Relaxed point defects in ScSbS3 (Pnma)

Each is one defect in a periodic cell, named by the atoms that it adds and removes. Nearby atoms may have rearranged, and its site needn't be the most stable one. Unless it was free, the lattice is the bulk crystal's, which may come from another functional.

One interstitial Sb atom (S36Sb13Sc12, charge +2, atomic moments summing to 0.6 μB), loosely relaxed in r2SCAN+rVV10:
61
Lattice="9.3797 -3.7492 0 0 -11.2477 0 0 0 -13.0623" pbc="T T T"
S 6.233 -10.319 -12.852
S 6.255 -6.532 -12.877
S 6.254 -2.806 -12.855
Sc 1.546 -10.329 -12.579
Sc 1.519 -6.583 -12.604
Sc 1.561 -2.753 -12.571
S 0.13 -8.435 -11.569
S 0.103 -4.655 -11.606
S 0.118 -0.954 -11.596
Sb 4.589 -4.708 -11.4
Sb 4.43 -8.464 -11.083
Sb 4.562 -12.066 -10.972
S 2.945 -6.508 -10.421
S 2.973 -2.803 -10.4
S 2.898 -10.298 -10.315
S 7.019 -10.54 -9.51
S 7.256 -6.433 -9.391
S 7.447 -14.115 -9.308
Sb 8.517 -8.512 -8.923
Sb 8.843 -12.141 -8.683
Sb 2.073 -4.441 -8.585
Sb 8.972 -4.722 -8.499
S 4.648 -12.275 -8.025
S 4.633 -8.416 -8.034
S 4.745 -4.661 -7.949
Sc 6.023 -10.316 -7.055
Sc 6.114 -6.629 -7.007
Sc 6.161 -2.786 -6.99
S 1.434 -10.319 -6.832
S 1.515 -6.502 -6.732
S 1.539 -2.844 -6.718
S 7.757 -8.5 -6.45
S 7.807 -12.136 -6.332
S 7.81 -4.728 -6.276
Sc 3.168 -12.188 -6.037
Sc 3.142 -8.443 -6.035
Sc 3.28 -4.678 -5.806
S 4.528 -10.322 -5.026
S 4.618 -6.62 -4.967
S 4.652 -2.756 -4.96
Sb 0.246 -10.324 -4.594
Sb 0.276 -6.544 -4.478
Sb 0.255 -2.863 -4.055
S 1.78 -8.441 -3.807
S 1.811 -0.942 -3.78
S 1.88 -4.727 -3.632
S 6.668 -12.158 -2.79
S 6.643 -8.449 -2.795
S 6.67 -4.683 -2.814
Sb 5.071 -10.319 -2.073
Sb 5.094 -6.56 -2.146
Sb 5.112 -2.786 -2.148
S 9.377 -14.048 -1.509
S 9.335 -10.305 -1.509
S 9.346 -6.568 -1.508
Sc 7.978 -12.202 -0.503
Sc 7.907 -8.486 -0.504
Sc 7.953 -4.615 -0.505
S 3.19 -4.672 -0.371
S 3.231 -8.431 -0.264
S 3.284 -12.177 -0.198

S in place of one Sc atom (S37Sb12Sc11, charge +1), loosely relaxed in r2SCAN+rVV10:
60
Lattice="9.3797 -3.7492 0 0 -11.2477 0 0 0 -13.0623" pbc="T T T"
S 6.19 -10.313 -12.821
S 6.232 -6.553 -12.799
S 6.207 -2.824 -12.823
Sc 1.534 -6.548 -12.661
Sc 1.53 -2.828 -12.643
S 1.085 -10.309 -12.471
S 0.097 -8.639 -11.626
S 0.093 -4.7 -11.606
S 0.093 -0.729 -11.625
Sb 4.226 -12.16 -11.132
Sb 4.238 -8.457 -11.107
Sb 4.258 -4.684 -10.947
S 2.663 -10.302 -10.332
S 2.705 -6.579 -10.315
S 2.704 -2.789 -10.306
S 7.561 -10.352 -9.324
S 7.57 -6.512 -9.329
S 7.554 -14.056 -9.238
Sb 9.06 -8.438 -8.581
Sb 9.064 -12.19 -8.38
Sb 9.069 -4.675 -8.378
S 4.749 -4.687 -8.053
S 4.748 -12.169 -8.037
S 4.746 -8.437 -8.046
Sc 6.156 -10.297 -7.071
Sc 6.168 -6.577 -7.083
Sc 6.136 -2.794 -7.058
S 1.545 -6.56 -6.752
S 1.524 -10.302 -6.735
S 1.543 -2.801 -6.749
S 7.878 -8.436 -6.332
S 7.844 -12.186 -6.215
S 7.839 -4.681 -6.222
Sc 3.271 -12.194 -6.012
Sc 3.276 -8.414 -6.013
Sc 3.251 -4.688 -6.019
S 4.66 -10.301 -5.033
S 4.677 -6.548 -5.045
S 4.65 -2.819 -5.033
Sb 0.433 -10.305 -4.473
Sb 0.4 -6.551 -4.48
Sb 0.397 -2.814 -4.481
S 1.949 -8.421 -3.732
S 1.941 -4.685 -3.735
S 1.942 -0.942 -3.727
S 6.553 -12.204 -2.788
S 6.579 -8.438 -2.765
S 6.602 -4.662 -2.797
Sb 5.011 -10.295 -2.037
Sb 5.052 -6.567 -2.022
Sb 5.003 -2.808 -2.003
S 9.283 -10.334 -1.503
S 9.299 -6.557 -1.502
S -0.001 -10.303 -1.389
Sc 7.809 -12.16 -0.561
Sc 7.825 -4.72 -0.573
Sc 7.912 -8.436 -0.499
S 3.171 -12.25 -0.332
S 3.211 -8.361 -0.322
S 3.181 -4.682 -0.243

S in place of one Sc atom (S37Sb12Sc11, charge -1), loosely relaxed in r2SCAN+rVV10:
60
Lattice="9.3797 -3.7492 0 0 -11.2477 0 0 0 -13.0623" pbc="T T T"
S 6.213 -10.262 -12.79
S 1.048 -9.476 -12.772
S 6.259 -2.787 -12.793
Sc 1.532 -6.752 -12.687
S 6.391 -6.457 -12.725
Sc 1.504 -2.8 -12.522
S 0.141 -4.797 -11.593
S 9.19 -12.091 -11.532
S 0.073 -1.012 -11.463
Sb 4.256 -12.091 -11.197
Sb 4.263 -4.677 -11.018
Sb 4.435 -8.418 -10.871
S 2.812 -10.193 -10.367
S 2.754 -6.614 -10.327
S 2.791 -2.768 -10.273
S 7.443 -14.107 -9.292
S 7.51 -10.42 -9.298
S 7.385 -6.668 -9.32
Sb 9.013 -4.789 -8.912
Sb 8.998 -8.494 -8.617
Sb 9.033 -12.305 -8.414
S 4.771 -12.252 -8.004
S 4.754 -8.466 -8.008
S 4.726 -4.761 -8.016
Sc 6.115 -10.365 -7.028
Sc 6.171 -6.578 -6.965
Sc 6.137 -2.921 -7.001
S 1.535 -10.342 -6.836
S 1.498 -6.617 -6.768
S 1.538 -2.871 -6.778
S 7.857 -8.508 -6.318
S 7.865 -4.744 -6.321
S 7.833 -12.264 -6.233
Sc 3.247 -12.248 -6.028
Sc 3.23 -8.453 -5.998
Sc 3.216 -4.747 -6.006
S 4.61 -10.339 -5.032
S 4.62 -6.603 -5.004
S 4.611 -2.871 -5.01
Sb 0.313 -10.376 -4.665
Sb 0.323 -2.856 -4.575
Sb 0.354 -6.605 -4.461
S 1.863 -8.507 -3.775
S 1.88 -4.729 -3.756
S 1.836 -0.966 -3.798
S 6.473 -12.109 -2.779
S 6.534 -8.41 -2.686
S 6.837 -4.541 -2.737
Sb 5.118 -2.837 -2.012
Sb 4.892 -10.209 -1.877
Sb 5.118 -6.499 -1.819
S 9.303 -10.304 -1.545
S 0.002 -2.774 -1.472
S 9.364 -13.919 -1.379
Sc 7.758 -12.097 -0.612
Sc 7.99 -8.376 -0.498
Sc 7.991 -4.66 -0.426
S 3.186 -12.237 -0.346
S 3.665 -8.138 -0.349
S 3.148 -4.693 -0.212

S in place of one Sc atom (S37Sb12Sc11, charge -3), loosely relaxed in r2SCAN+rVV10:
60
Lattice="9.3797 -3.7492 0 0 -11.2477 0 0 0 -13.0623" pbc="T T T"
S 6.307 -6.471 -12.752
S 6.338 -2.85 -12.82
S 6.301 -10.274 -12.717
Sc 1.586 -2.508 -12.633
Sc 1.498 -6.547 -12.452
S 0.088 -8.402 -11.465
S 0.159 -4.575 -11.489
S 9.323 -4.674 -11.446
Sb 4.38 -8.432 -11.091
Sb 4.334 -4.607 -11.05
Sb 4.54 -12.072 -10.664
S 2.871 -10.309 -10.467
S 2.842 -2.703 -10.276
S 2.865 -6.531 -10.243
S 7.312 -14.051 -9.321
S 7.339 -10.292 -9.285
S 7.284 -6.622 -9.282
Sb 8.936 -4.716 -8.994
Sb 8.969 -12.193 -8.905
Sb 8.917 -8.424 -8.638
S 4.734 -8.459 -7.957
S 4.721 -4.658 -7.959
S 4.706 -12.212 -7.91
Sc 6.116 -10.326 -6.913
Sc 6.089 -6.533 -6.924
Sc 6.18 -2.839 -6.898
S 1.502 -10.293 -6.786
S 1.487 -6.55 -6.8
S 1.495 -2.835 -6.818
S 7.815 -12.178 -6.316
S 7.818 -8.439 -6.272
S 7.801 -4.724 -6.281
Sc 3.105 -12.148 -5.98
Sc 3.167 -8.463 -6.018
Sc 3.179 -4.689 -5.983
S 4.556 -10.322 -4.959
S 4.537 -6.571 -4.976
S 4.562 -2.786 -4.968
Sb 0.296 -6.571 -4.59
Sb 0.23 -2.803 -4.642
Sb 0.218 -10.285 -4.492
S 1.815 -8.425 -3.776
S 1.789 -4.68 -3.79
S 1.735 -0.956 -3.816
S 6.667 -4.749 -2.77
S 6.629 -12.114 -2.713
S 6.52 -8.438 -2.637
Sb 5.191 -2.848 -2.082
Sb 5.037 -10.327 -1.839
Sb 4.98 -6.578 -1.798
S 9.213 -13.98 -1.668
S 9.339 -6.601 -1.483
S 0 -6.535 -1.397
S 2.079 -11.493 -0.638
Sc 8.032 -4.609 -0.575
Sc 8.006 -12.202 -0.457
Sc 7.996 -8.396 -0.418
S 3.321 -8.237 -0.279
S 3.144 -4.641 -0.195
S 3.81 -12.466 -0.115

S in place of one Sc atom (S37Sb12Sc11, charge -5), loosely relaxed in r2SCAN+rVV10:
60
Lattice="9.3797 -3.7492 0 0 -11.2477 0 0 0 -13.0623" pbc="T T T"
S 6.281 -10.226 -12.766
S 6.32 -6.474 -12.758
S 6.361 -2.838 -12.803
Sc 1.541 -6.536 -12.551
Sc 1.628 -2.492 -12.611
S 0.136 -4.587 -11.58
S 0.085 -8.345 -11.511
S 9.341 -4.68 -11.465
Sb 4.376 -8.471 -11.067
Sb 4.239 -4.578 -10.837
Sb 4.69 -12.139 -10.412
S 2.949 -10.375 -10.4
S 2.777 -6.563 -10.246
S 2.67 -2.794 -10.168
S 6.673 -10.394 -9.541
S 7.282 -14.124 -9.303
S 7.352 -6.767 -9.322
Sb 8.816 -11.503 -9.158
Sb 9.313 -8.402 -8.969
Sb 8.858 -4.736 -9.014
S 4.66 -8.436 -7.914
S 4.741 -4.75 -7.929
S 4.652 -12.314 -7.835
Sc 6.128 -10.327 -6.966
Sc 6.173 -6.638 -6.944
Sc 6.267 -2.888 -6.933
S 1.539 -10.296 -6.78
S 1.6 -6.539 -6.768
S 1.585 -2.826 -6.701
S 7.918 -8.532 -6.424
S 7.762 -12.133 -6.232
S 7.814 -4.778 -6.242
Sc 3.115 -12.171 -5.878
Sc 3.189 -8.464 -5.936
Sc 3.251 -4.691 -5.899
S 4.593 -10.321 -4.944
S 4.638 -6.591 -4.942
S 4.64 -2.789 -4.941
Sb 0.228 -6.54 -4.719
Sb 0.23 -10.279 -4.593
Sb 0.28 -2.836 -4.601
S 1.75 -8.418 -3.777
S 1.806 -4.715 -3.754
S 1.711 -0.933 -3.757
S 6.576 -12.108 -2.704
S 6.505 -8.423 -2.671
S 6.659 -4.739 -2.732
Sb 5.136 -2.815 -1.981
Sb 5.003 -10.302 -1.858
Sb 5.012 -6.527 -1.816
S 9.191 -13.956 -1.655
S 9.362 -6.59 -1.475
S 9.362 -10.264 -1.441
S 2.117 -11.515 -0.65
Sc 8.048 -4.599 -0.557
Sc 7.978 -12.184 -0.498
Sc 7.955 -8.38 -0.489
S 3.306 -8.261 -0.264
S 3.852 -12.45 -0.058
S 3.172 -4.62 -0.138

S in place of one Sc atom (S37Sb12Sc11, charge -2, atomic moments summing to 0.7 μB), loosely relaxed in r2SCAN+rVV10:
60
Lattice="9.3797 -3.7492 0 0 -11.2477 0 0 0 -13.0623" pbc="T T T"
S 6.232 -10.332 -12.842
S 6.347 -6.499 -12.812
S 6.344 -2.854 -12.792
Sc 1.456 -6.747 -12.567
Sc 1.506 -2.799 -12.536
S 0.79 -9.234 -12.397
S 0.113 -4.716 -11.574
S 0.051 -1.036 -11.524
S 8.95 -11.764 -11.332
Sb 4.367 -12.158 -11.184
Sb 4.465 -8.49 -11.116
Sb 4.294 -4.739 -11.028
S 2.926 -10.291 -10.389
S 2.806 -6.682 -10.324
S 2.834 -2.802 -10.3
S 7.492 -14.073 -9.266
S 7.391 -6.621 -9.307
S 7.465 -10.332 -9.191
Sb 9.045 -4.754 -8.916
Sb 8.995 -8.449 -8.616
Sb 9.07 -12.254 -8.349
S 4.819 -12.228 -8.003
S 4.787 -8.443 -7.996
S 4.739 -4.728 -8.01
Sc 6.123 -10.311 -6.967
Sc 6.164 -6.56 -6.957
Sc 6.163 -2.901 -6.976
S 1.541 -10.302 -6.836
S 1.502 -6.585 -6.77
S 1.537 -2.848 -6.803
S 7.879 -8.449 -6.271
S 7.883 -4.738 -6.323
S 7.833 -12.23 -6.186
Sc 3.23 -12.203 -6.08
Sc 3.226 -8.456 -6.056
Sc 3.233 -4.712 -6.008
S 4.585 -10.331 -5.014
S 4.599 -6.586 -5.006
S 4.6 -2.831 -5.017
Sb 0.31 -2.809 -4.613
Sb 0.373 -6.578 -4.456
Sb 0.329 -10.353 -4.428
S 1.915 -8.464 -3.775
S 1.881 -4.69 -3.78
S 1.898 -0.973 -3.818
S 6.68 -4.681 -2.759
S 6.491 -12.165 -2.734
S 6.526 -8.459 -2.715
Sb 4.894 -10.291 -1.908
Sb 5.056 -6.567 -1.906
Sb 5.086 -2.846 -1.921
S 9.249 -14.068 -1.788
S 9.338 -10.299 -1.536
S 0.029 -2.833 -1.508
Sc 7.959 -12.231 -0.615
Sc 8.027 -4.692 -0.552
Sc 7.97 -8.408 -0.521
S 3.525 -8.273 -0.397
S 3.259 -12.28 -0.343
S 3.151 -4.744 -0.201

S in place of one Sb atom (S37Sb11Sc12, charge +1), loosely relaxed in r2SCAN+rVV10:
60
Lattice="9.3797 -3.7492 0 0 -11.2477 0 0 0 -13.0623" pbc="T T T"
S 6.245 -10.304 -12.792
S 6.247 -6.575 -12.776
S 6.23 -2.811 -12.769
Sc 1.453 -10.302 -12.511
Sc 1.483 -6.57 -12.529
Sc 1.486 -2.803 -12.534
S 0.054 -8.424 -11.498
S 0.066 -4.684 -11.509
S 0.054 -0.952 -11.497
Sb 4.33 -12.176 -11.017
Sb 4.329 -8.439 -11.008
Sb 4.343 -4.687 -11.002
S 2.803 -6.559 -10.251
S 2.807 -2.809 -10.258
S 2.784 -10.308 -10.233
S 7.353 -14.058 -9.323
S 7.451 -10.291 -9.321
S 7.429 -6.582 -9.304
Sb 9.064 -8.431 -8.757
Sb 8.959 -12.203 -8.695
Sb 8.951 -4.671 -8.723
S 4.764 -12.189 -8.003
S 4.798 -8.432 -7.999
S 4.736 -4.69 -7.98
Sc 6.169 -10.341 -7.01
Sc 6.143 -6.51 -6.984
Sc 6.156 -2.831 -6.966
S 1.54 -6.606 -6.835
S 1.538 -2.764 -6.827
S 1.551 -10.307 -6.724
S 7.866 -12.196 -6.33
S 7.954 -8.439 -6.28
S 7.862 -4.684 -6.329
Sc 3.31 -12.219 -5.996
Sc 3.328 -8.405 -6.007
Sc 3.171 -4.685 -5.987
S 4.661 -10.31 -5.019
S 4.604 -6.544 -4.981
S 4.591 -2.828 -4.974
S 0.807 -10.309 -4.764
Sb 0.143 -6.558 -4.778
Sb 0.149 -2.816 -4.766
S 1.746 -8.675 -3.864
S 1.671 -4.689 -3.875
S 1.742 -0.698 -3.856
S 6.614 -8.433 -2.751
S 6.616 -12.196 -2.748
S 6.603 -4.688 -2.739
Sb 5.099 -10.323 -1.978
Sb 5.088 -6.555 -1.95
Sb 5.086 -2.812 -1.953
S 9.37 -10.322 -1.462
S 9.368 -6.546 -1.463
S 9.341 -14.063 -1.429
Sc 7.951 -12.191 -0.493
Sc 7.96 -8.438 -0.518
Sc 7.95 -4.68 -0.491
S 3.158 -12.168 -0.203
S 3.159 -8.448 -0.196
S 3.176 -4.689 -0.196

Sc in place of one S atom (S35Sb12Sc13, charge +1), loosely relaxed in r2SCAN+rVV10:
60
Lattice="9.3797 -3.7492 0 0 -11.2477 0 0 0 -13.0623" pbc="T T T"
S 6.313 -6.55 -12.881
S 6.351 -2.847 -12.863
S 6.255 -10.28 -12.834
Sc 1.501 -6.545 -12.556
Sc 1.513 -2.823 -12.549
Sc 1.695 -10.317 -12.428
S 0.051 -4.684 -11.563
S 0.148 -0.883 -11.551
S 0.15 -8.49 -11.532
Sb 4.19 -12.197 -11.1
Sb 4.172 -8.423 -11.114
Sb 4.285 -4.693 -10.983
S 2.747 -6.528 -10.276
S 2.76 -2.843 -10.27
S 7.37 -14.054 -9.352
S 7.336 -6.577 -9.365
S 7.359 -10.299 -9.318
Sc 3.271 -10.31 -8.979
Sb 8.932 -8.423 -8.709
Sb 8.912 -12.171 -8.63
Sb 8.896 -4.707 -8.642
S 4.669 -12.122 -8.032
S 4.663 -8.503 -8.033
S 4.683 -4.691 -8.034
S 1.652 -10.32 -7.145
Sc 6.12 -6.512 -7.032
Sc 6.12 -2.864 -7.035
Sc 6.21 -10.316 -6.911
S 1.459 -6.573 -6.789
S 1.463 -2.792 -6.768
S 7.793 -12.231 -6.319
S 7.811 -8.406 -6.347
S 7.794 -4.689 -6.333
Sc 3.144 -12.191 -5.976
Sc 3.141 -8.433 -5.977
Sc 3.147 -4.679 -6.042
S 4.568 -6.58 -5.07
S 4.574 -2.794 -5.063
S 4.565 -10.312 -5.01
Sb 0.289 -6.556 -4.551
Sb 0.297 -2.82 -4.517
Sb 0.166 -10.305 -3.848
S 1.822 -8.442 -3.759
S 1.829 -4.698 -3.782
S 1.828 -0.919 -3.746
S 6.706 -12.193 -2.78
S 6.665 -8.445 -2.835
S 6.723 -4.677 -2.829
Sb 5.151 -10.31 -2.039
Sb 5.169 -6.555 -2.028
Sb 5.181 -2.822 -1.994
S 9.368 -10.327 -1.488
S 0.028 -2.814 -1.503
S 0.091 -10.279 -1.392
Sc 7.96 -8.431 -0.547
Sc 7.96 -4.746 -0.496
Sc 7.926 -12.118 -0.434
S 3.179 -12.2 -0.328
S 3.172 -8.418 -0.343
S 3.194 -4.685 -0.24

Sc in place of one S atom (S35Sb12Sc13, charge +3), loosely relaxed in r2SCAN+rVV10:
60
Lattice="9.3797 -3.7492 0 0 -11.2477 0 0 0 -13.0623" pbc="T T T"
S 6.192 -10.269 -12.858
S 6.225 -6.564 -12.839
S 6.237 -2.791 -12.811
Sc 1.543 -10.293 -12.588
Sc 1.507 -6.541 -12.537
Sc 1.513 -2.83 -12.525
S 0.16 -8.499 -11.531
S 0.086 -4.682 -11.519
S 0.183 -0.861 -11.525
Sb 4.425 -12.196 -11.407
Sb 4.334 -8.518 -11.328
Sb 4.385 -4.732 -11.091
S 2.889 -6.638 -10.354
S 2.955 -2.749 -10.371
S 7.35 -14.049 -9.327
S 7.37 -10.303 -9.292
S 7.328 -6.585 -9.34
Sc 3.347 -10.325 -8.885
Sb 8.944 -8.421 -8.67
Sb 8.908 -12.177 -8.59
Sb 8.87 -4.705 -8.603
S 4.683 -12.129 -8
S 4.675 -8.513 -8.005
S 4.676 -4.694 -8.005
S 1.689 -10.325 -7.13
Sc 6.121 -6.501 -7.003
Sc 6.121 -2.885 -7.003
Sc 6.255 -10.319 -6.883
S 1.464 -6.578 -6.761
S 1.476 -2.791 -6.753
S 7.808 -12.245 -6.287
S 7.821 -8.399 -6.314
S 7.798 -4.689 -6.291
Sc 3.142 -4.686 -6.013
Sc 3.139 -12.21 -5.926
Sc 3.131 -8.417 -5.934
S 4.588 -10.313 -4.976
S 4.57 -6.584 -5.022
S 4.578 -2.799 -5.008
Sb 0.277 -6.543 -4.531
Sb 0.285 -2.825 -4.524
Sb 0.148 -10.308 -3.92
S 1.817 -4.69 -3.75
S 1.795 -8.457 -3.725
S 1.804 -0.912 -3.717
S 6.695 -12.2 -2.762
S 6.684 -8.404 -2.806
S 6.689 -4.664 -2.746
Sb 5.118 -10.287 -2.225
Sb 5.117 -6.55 -2.083
Sb 5.108 -2.808 -2.069
S 9.331 -10.309 -1.455
S 9.31 -14.038 -1.435
S 9.338 -6.54 -1.446
Sc 7.955 -8.426 -0.482
S 3.139 -12.175 -0.416
Sc 7.903 -12.079 -0.409
S 3.142 -8.439 -0.413
Sc 7.919 -4.764 -0.404
S 3.188 -4.687 -0.265

Sc in place of one S atom (S35Sb12Sc13, charge +5), relaxed in r2SCAN+rVV10:
60
Lattice="9.3797 -3.7492 0 0 -11.2477 0 0 0 -13.0623" pbc="T T T"
S 6.206 -10.259 -12.889
Sc 1.415 -10.271 -12.774
S 6.1 -6.721 -12.762
S 6.097 -2.597 -12.732
Sc 1.537 -6.508 -12.535
Sc 1.519 -2.836 -12.525
Sb 4.516 -12.277 -11.566
S 0.197 -8.492 -11.556
Sb 4.551 -8.271 -11.509
S 0.104 -4.68 -11.513
S 0.224 -0.815 -11.499
Sb 4.375 -4.651 -11.03
S 2.994 -6.621 -10.366
S 2.983 -2.689 -10.371
S 7.379 -14.066 -9.298
S 7.38 -10.321 -9.265
S 7.359 -6.597 -9.307
Sc 3.461 -10.351 -8.859
Sb 8.931 -12.187 -8.574
Sb 8.967 -8.45 -8.649
Sb 8.905 -4.713 -8.581
S 4.727 -12.16 -7.958
S 4.702 -8.514 -7.971
S 4.69 -4.702 -7.958
S 1.746 -10.349 -7.169
Sc 6.157 -6.519 -6.996
Sc 6.164 -2.899 -6.984
Sc 6.292 -10.331 -6.854
S 1.492 -6.599 -6.736
S 1.501 -2.799 -6.748
S 7.848 -12.256 -6.264
S 7.848 -8.408 -6.292
S 7.825 -4.711 -6.265
Sc 3.112 -4.694 -5.994
Sc 3.141 -12.218 -5.909
Sc 3.116 -8.451 -5.926
S 4.588 -10.324 -4.962
S 4.579 -6.585 -4.98
S 4.596 -2.827 -4.958
Sb 0.288 -6.556 -4.506
Sb 0.278 -2.841 -4.546
Sb 0.108 -10.344 -3.976
S 1.773 -8.514 -3.707
S 1.82 -4.688 -3.722
S 1.783 -0.918 -3.704
S 6.68 -12.202 -2.775
S 6.688 -8.382 -2.82
S 6.597 -4.67 -2.563
Sb 5.109 -10.281 -2.313
Sb 4.973 -6.59 -2.347
Sb 4.966 -2.76 -2.26
S 9.087 -14.115 -1.461
S 9.359 -10.302 -1.472
S 9.239 -6.483 -1.385
S 3.081 -12.139 -0.459
Sc 7.972 -8.469 -0.478
Sc 7.911 -12.024 -0.42
S 3.129 -8.442 -0.413
Sc 7.865 -4.816 -0.241
S 3.218 -4.653 -0.241

Sc in place of one S atom (S35Sb12Sc13, charge -1), loosely relaxed in r2SCAN+rVV10:
60
Lattice="9.3797 -3.7492 0 0 -11.2477 0 0 0 -13.0623" pbc="T T T"
S 6.241 -6.569 -12.92
S 6.307 -2.863 -12.896
S 6.228 -10.308 -12.846
Sc 1.475 -6.582 -12.592
Sc 1.513 -2.897 -12.646
Sc 1.648 -10.338 -12.23
S 0.012 -1.002 -11.695
S 0.065 -8.442 -11.564
S 0.04 -4.71 -11.616
Sb 4.121 -8.487 -11.053
Sb 4.162 -12.234 -11.009
Sb 4.27 -4.724 -10.922
S 2.708 -6.545 -10.278
S 2.683 -2.899 -10.294
S 7.13 -6.665 -9.463
S 7.337 -10.283 -9.363
S 7.6 -14.031 -9.344
Sb 0.3 -0.454 -9.304
Sc 3.053 -10.348 -8.879
Sb 8.78 -8.247 -8.836
Sb 8.967 -12.076 -8.692
S 4.64 -12.128 -8.028
S 4.579 -8.543 -8.025
S 4.727 -4.624 -8.045
Sc 6.23 -6.473 -7.115
Sc 6.214 -10.319 -6.992
Sc 6.303 -2.938 -6.989
S 1.648 -10.303 -6.822
S 1.553 -6.567 -6.77
S 1.59 -2.77 -6.838
S 7.846 -12.177 -6.37
S 7.814 -8.398 -6.359
S 7.8 -4.738 -6.208
Sc 3.204 -4.685 -6.004
Sc 3.219 -12.191 -5.892
Sc 3.21 -8.428 -5.912
S 4.641 -6.568 -5.076
S 4.68 -10.316 -4.993
S 4.671 -2.799 -5.046
Sb 0.195 -2.733 -4.822
Sb 0.38 -6.514 -4.561
Sb 0.286 -10.249 -3.885
S 1.814 -4.631 -3.815
S 1.922 -8.383 -3.667
S 1.806 -0.958 -3.737
S 6.586 -4.706 -2.871
S 6.652 -12.211 -2.788
S 6.616 -8.467 -2.831
Sb 5.072 -6.6 -2.069
Sb 5.101 -10.331 -2.038
Sb 5.099 -2.825 -2.025
S 9.327 -10.33 -1.511
S 9.349 -6.58 -1.53
S 0.07 -10.313 -1.396
Sc 7.916 -8.436 -0.555
Sc 7.848 -4.763 -0.646
Sc 7.899 -12.149 -0.477
S 3.13 -12.192 -0.255
S 3.103 -8.5 -0.292
S 3.193 -4.733 -0.249

Sc in place of one S atom (S35Sb12Sc13, charge -3), relaxed in r2SCAN+rVV10:
60
Lattice="9.3797 -3.7492 0 0 -11.2477 0 0 0 -13.0623" pbc="T T T"
S 6.175 -10.361 -12.807
S 6.173 -6.602 -12.773
S 6.204 -2.808 -12.791
Sc 1.437 -10.269 -12.714
Sc 1.56 -6.643 -12.585
Sc 1.396 -2.837 -12.518
S 0.085 -8.438 -11.576
S 0.008 -4.77 -11.587
S 0.071 -0.92 -11.579
Sb 4.298 -12.238 -11.128
Sb 4.214 -4.717 -10.866
S 2.794 -10.342 -10.52
Sb 5.102 -8.237 -10.458
S 2.716 -6.516 -10.262
S 2.694 -2.784 -10.277
S 6.737 -10.175 -9.559
S 6.857 -6.724 -9.582
S 7.68 -13.884 -9.248
Sb 8.699 -8.874 -8.862
Sb 9.294 -11.949 -8.463
Sb 9.19 -4.457 -8.374
Sc 2.635 -10.352 -8.096
S 4.631 -4.567 -8.03
S 4.422 -12.112 -7.874
S 4.323 -8.478 -7.935
Sc 6.095 -6.499 -7.158
Sc 6.186 -2.77 -7.13
Sc 6.073 -10.273 -7.002
S 1.58 -6.493 -6.62
S 1.605 -2.78 -6.551
S 7.675 -8.427 -6.475
S 7.766 -12.048 -6.407
S 7.705 -4.722 -6.373
Sb 0.969 -10.35 -5.857
Sc 3.241 -4.631 -5.924
Sc 3.223 -8.222 -5.62
Sc 3.277 -12.337 -5.515
S 4.784 -6.447 -5.022
S 4.889 -2.912 -4.991
S 4.64 -10.241 -4.945
Sb 0.375 -6.61 -4.356
Sb 0.571 -2.709 -4.211
S 1.767 -8.506 -3.685
S 1.948 -4.758 -3.622
S 2.205 -1.194 -3.307
S 6.577 -12.182 -2.735
S 6.467 -8.443 -2.695
S 6.572 -4.769 -2.659
Sb 4.955 -10.324 -1.96
Sb 5.077 -2.845 -2.042
Sb 4.889 -6.608 -1.841
S 9.236 -14.095 -1.542
S 9.286 -10.319 -1.494
S 9.246 -6.62 -1.432
Sc 7.92 -12.225 -0.498
Sc 7.864 -8.501 -0.495
S 3.11 -8.439 -0.414
Sc 7.906 -4.669 -0.447
S 3.152 -12.254 -0.257
S 3.146 -4.676 -0.198

Sc in place of one S atom (S35Sb12Sc13, charge +2, atomic moments summing to 0.6 μB), loosely relaxed in r2SCAN+rVV10:
60
Lattice="9.3797 -3.7492 0 0 -11.2477 0 0 0 -13.0623" pbc="T T T"
S 6.265 -6.557 -12.864
S 6.225 -10.274 -12.847
S 6.303 -2.831 -12.84
Sc 1.599 -10.305 -12.523
Sc 1.501 -6.539 -12.546
Sc 1.507 -2.827 -12.537
S 0.158 -8.491 -11.526
S 0.066 -4.683 -11.54
S 0.161 -0.873 -11.539
Sb 4.273 -12.167 -11.224
Sb 4.242 -8.453 -11.212
Sb 4.356 -4.691 -11.06
S 2.828 -6.556 -10.316
S 2.854 -2.803 -10.315
S 7.366 -14.057 -9.332
S 7.361 -10.302 -9.305
S 7.33 -6.583 -9.349
Sc 3.317 -10.32 -8.939
Sb 8.936 -8.425 -8.686
Sb 8.908 -12.172 -8.604
Sb 8.889 -4.711 -8.616
S 4.682 -12.128 -8.016
S 4.671 -8.508 -8.021
S 4.682 -4.693 -8.017
S 1.671 -10.323 -7.149
Sc 6.117 -6.508 -7.015
Sc 6.118 -2.877 -7.013
Sc 6.232 -10.319 -6.895
S 1.463 -6.577 -6.777
S 1.472 -2.797 -6.762
S 7.802 -12.24 -6.298
S 7.815 -8.403 -6.329
S 7.797 -4.694 -6.309
Sc 3.143 -12.201 -5.957
Sc 3.137 -8.428 -5.962
Sc 3.149 -4.685 -6.026
S 4.575 -10.314 -4.992
S 4.567 -6.588 -5.043
S 4.572 -2.794 -5.033
Sb 0.284 -6.55 -4.542
Sb 0.294 -2.825 -4.521
Sb 0.156 -10.312 -3.896
S 1.826 -4.696 -3.765
S 1.807 -8.454 -3.748
S 1.819 -0.917 -3.735
S 6.708 -12.202 -2.769
S 6.679 -8.426 -2.824
S 6.709 -4.672 -2.799
Sb 5.144 -10.303 -2.128
Sb 5.147 -6.55 -2.063
Sb 5.149 -2.821 -2.02
S 9.349 -10.321 -1.469
S 9.375 -6.554 -1.477
S 0.008 -10.284 -1.424
Sc 7.957 -8.429 -0.514
Sc 7.936 -4.755 -0.455
S 3.155 -12.182 -0.362
Sc 7.91 -12.1 -0.414
S 3.154 -8.426 -0.374
S 3.191 -4.682 -0.258
